Relaxed structures: I-4 ZnGa2Se4(100) on Fd-3m C(100)

1 cell of ZnGa2Se4(100) on 10 of C(100), with [010] along [01-3]; the film is strained by +3.5% and +1.7% in the plane and −2.6% along its normal. The learned potential PET-MAD placed the film on the substrate, for up to three pairs of terminations. DFT then relaxed up to 6 Å on each side of the interface, with the rest of the substrate held and the rest of the film rigid, and the same atoms of each slab alone.

The interface (160 C, 14 Ga, 20 H, 28 Se and 7 Zn atoms), relaxed in r2SCAN+rVV10:
229
Lattice="2.5165 5.0329 0 -10.0658 5.0329 0 0 0 48" pbc="T T F"
H -0.246 1.26 6.986
H -5.279 3.776 6.986
H -2.762 3.776 6.986
H -0.246 3.776 6.986
H -7.795 6.293 6.986
H -5.279 6.293 6.986
H -2.762 6.293 6.986
H -0.246 6.293 6.986
H -7.795 8.809 6.986
H -5.279 8.809 6.986
H -1.362 1.256 7.751
H -6.395 3.772 7.751
H -3.878 3.772 7.751
H -1.362 3.772 7.751
H 1.155 3.772 7.751
H -8.911 6.288 7.751
H -6.395 6.288 7.751
H -3.878 6.288 7.751
H -1.362 6.288 7.751
H -6.395 8.805 7.751
C -2.368 1.259 8.003
C 0.149 1.259 8.003
C -7.401 3.776 8.003
C -4.884 3.776 8.003
C -2.368 3.775 8.003
C 0.148 3.775 8.003
C -7.401 6.292 8.003
C -4.884 6.292 8.003
C -2.368 6.292 8.003
C -7.401 8.808 8.003
C -2.522 2.517 8.838
C -0.005 2.517 8.838
C -7.555 5.034 8.838
C -5.038 5.034 8.838
C -2.522 5.034 8.838
C -0.005 5.034 8.838
C 2.511 5.034 8.838
C -7.555 7.55 8.838
C -5.038 7.55 8.838
C -2.522 7.55 8.838
C -3.776 2.517 9.737
C -1.26 2.517 9.737
C 1.257 2.517 9.737
C -8.809 5.033 9.737
C -6.293 5.033 9.737
C -3.776 5.033 9.737
C -1.26 5.033 9.737
C 1.257 5.033 9.737
C -6.293 7.55 9.737
C -3.776 7.55 9.737
C -1.258 1.258 10.62
C -6.291 3.775 10.62
C -3.774 3.775 10.62
C -1.258 3.775 10.62
C 1.259 3.774 10.62
C -8.807 6.291 10.62
C -6.291 6.291 10.62
C -3.774 6.291 10.62
C -1.258 6.291 10.62
C -6.291 8.807 10.62
C -2.517 1.258 11.508
C 0 1.258 11.508
C -7.549 3.774 11.508
C -5.033 3.774 11.508
C -2.517 3.774 11.508
C 0 3.774 11.508
C -7.55 6.291 11.508
C -5.033 6.291 11.508
C -2.517 6.291 11.508
C -7.55 8.807 11.508
C 0 0 12.394
C -5.033 2.517 12.394
C -2.517 2.517 12.394
C 0 2.517 12.394
C -7.549 5.033 12.394
C -5.033 5.033 12.394
C -2.517 5.033 12.394
C 0 5.033 12.394
C -7.549 7.549 12.394
C -5.033 7.549 12.394
C -3.775 2.517 13.284
C -1.258 2.517 13.284
C 1.258 2.517 13.284
C -8.808 5.033 13.284
C -6.291 5.033 13.284
C -3.775 5.033 13.284
C -1.258 5.033 13.284
C 1.258 5.033 13.284
C -6.291 7.549 13.284
C -3.775 7.549 13.284
C -1.258 1.258 14.174
C -6.291 3.775 14.174
C -3.775 3.775 14.174
C -1.258 3.775 14.174
C 1.258 3.775 14.174
C -8.808 6.291 14.174
C -6.291 6.291 14.174
C -3.775 6.291 14.174
C -1.258 6.291 14.174
C -6.291 8.808 14.174
C -2.516 1.258 15.063
C 0 1.258 15.063
C -7.549 3.775 15.063
C -5.033 3.775 15.063
C -2.517 3.775 15.063
C 0 3.775 15.063
C -7.549 6.291 15.063
C -5.033 6.291 15.063
C -2.517 6.291 15.063
C -7.549 8.808 15.063
C 0 0 15.953
C -5.033 2.517 15.953
C -2.517 2.517 15.953
C 0 2.517 15.953
C -7.549 5.033 15.953
C -5.033 5.033 15.953
C -2.517 5.033 15.953
C 0 5.033 15.953
C -7.549 7.549 15.953
C -5.033 7.549 15.953
C -3.775 2.517 16.843
C -1.258 2.517 16.843
C 1.258 2.517 16.843
C -8.808 5.033 16.843
C -6.291 5.033 16.843
C -3.775 5.033 16.843
C -1.258 5.033 16.843
C 1.258 5.033 16.843
C -6.291 7.549 16.843
C -3.775 7.549 16.843
C -1.256 1.249 17.741
C -6.29 3.778 17.732
C -3.783 3.778 17.725
C -1.255 3.765 17.732
C 1.26 3.785 17.742
C -8.807 6.3 17.732
C -6.286 6.289 17.731
C -3.78 6.289 17.735
C -1.265 6.287 17.724
C -6.286 8.809 17.727
C -2.531 3.748 18.588
C -5.038 3.807 18.642
C -7.54 6.317 18.596
C -2.527 6.311 18.608
C -0.012 6.257 18.614
C -7.539 8.838 18.623
C -5.024 8.793 18.608
C 0.005 1.263 18.651
C 0.001 3.77 18.653
C -5.029 6.259 18.651
C -7.539 5.047 19.427
C -2.513 5.019 19.417
C -2.538 2.442 19.474
C -5.033 2.612 19.515
C -5.029 7.469 19.52
C -7.531 7.614 19.489
C 0.003 2.517 19.552
C -10.042 5.049 19.557
C -5.038 5.026 19.631
C -0.023 5.024 19.556
C -3.78 2.52 20.413
C -1.308 2.468 20.405
C -1.348 5.023 20.373
C -8.713 5.062 20.371
C -6.289 7.535 20.394
C -8.752 7.562 20.433
C -6.383 5.028 20.463
C -3.703 5.01 20.499
C 1.254 5.059 20.489
C -3.78 7.562 20.464
C -1.67 3.743 21.147
C -3.218 6.292 21.125
C -3.258 3.739 21.17
C -6.793 3.772 21.212
C -8.399 6.306 21.228
C -1.746 6.289 21.176
C -5.889 8.815 21.152
C -1.299 1.278 21.33
C 1.268 3.779 21.319
C -6.721 6.302 21.27
Se -0.353 3.766 22.671
Se -7.227 8.866 22.652
Ga 0.262 1.287 22.786
Zn -0.31 6.325 22.753
Ga -6.306 6.501 23.252
Se -4.337 7.583 24.271
Se -3.192 3.995 24.469
Se -8.148 6.37 24.729
Se 0.892 5.663 24.75
Zn -7.526 4.373 25.937
Ga -3.749 5.837 25.881
Ga -2.582 2.311 26.066
Se -7.055 8.979 27.224
Se -0.522 2.827 27.256
Se -5.615 5.206 27.338
Se -1.995 6.636 27.376
Ga -0.014 0.875 28.632
Zn -1.259 4.64 28.644
Ga -6.315 7.177 28.639
Se -3.262 3.985 29.924
Se -4.336 7.802 29.896
Se -8.222 6.62 30.041
Se 0.665 5.223 30.074
Ga -2.541 2.144 31.335
Zn -7.55 4.64 31.34
Ga -3.788 5.908 31.327
Se -0.562 2.769 32.591
Se -7.037 9.018 32.62
Se -1.931 6.62 32.736
Se -5.626 5.223 32.77
Ga -0.014 0.875 34.023
Zn -1.259 4.64 34.036
Ga -6.315 7.177 34.03
Se -3.262 3.985 35.315
Se -4.336 7.802 35.287
Se -8.211 6.616 35.434
Se 0.647 5.234 35.461
Ga -2.557 2.164 36.737
Zn -7.498 4.621 36.724
Ga -3.767 5.915 36.723
Se -0.569 2.678 37.974
Se -7.011 9.137 37.978
Se -5.598 5.242 38.216
Se -1.935 6.615 38.169
Ga -6.878 7.079 39.082
Zn -0.695 4.745 39.173
Ga -0.09 0.88 39.642
Se -8.182 6.483 40.873
Se 0.62 5.342 40.981

The strained slab of I-4 ZnGa2Se4(100) alone (14 Ga, 28 Se and 7 Zn atoms), relaxed in r2SCAN+rVV10:
49
Lattice="2.5165 5.0329 0 -10.0658 5.0329 0 0 0 33.6" pbc="T T F"
Se -0.734 2.664 7.163
Se -6.925 9.035 7.283
Ga -0.1 0.888 8.5
Zn -1.015 4.078 8.976
Ga -6.628 7.635 9.074
Se -4.379 7.703 9.916
Se -3.275 3.949 9.957
Se 0.701 5.223 10.178
Se -8.336 6.49 10.168
Ga -2.625 2.09 11.404
Zn -7.504 4.566 11.43
Ga -3.813 5.836 11.393
Se -0.632 2.72 12.665
Se -7.038 8.976 12.688
Se -1.996 6.588 12.818
Se -5.626 5.167 12.863
Ga -0.048 0.833 14.089
Zn -1.293 4.598 14.102
Ga -6.349 7.134 14.096
Se -3.296 3.942 15.381
Se -4.37 7.759 15.353
Se 0.631 5.18 15.532
Se -8.256 6.577 15.498
Ga -2.575 2.102 16.792
Zn -7.584 4.598 16.797
Ga -3.822 5.866 16.785
Se -0.596 2.727 18.049
Se -7.071 8.975 18.077
Se -5.66 5.18 18.227
Se -1.965 6.577 18.194
Ga -0.048 0.833 19.48
Zn -1.293 4.598 19.493
Ga -6.349 7.134 19.488
Se -4.37 7.759 20.744
Se -3.296 3.942 20.773
Se 0.613 5.192 20.918
Se -8.245 6.574 20.892
Ga -2.591 2.122 22.194
Zn -7.533 4.578 22.182
Ga -3.801 5.873 22.18
Se -0.603 2.636 23.431
Se -7.046 9.095 23.436
Se -1.969 6.572 23.626
Se -5.632 5.2 23.674
Ga -6.912 7.037 24.539
Zn -0.729 4.703 24.631
Ga -0.124 0.837 25.099
Se -8.216 6.44 26.331
Se 0.586 5.3 26.438
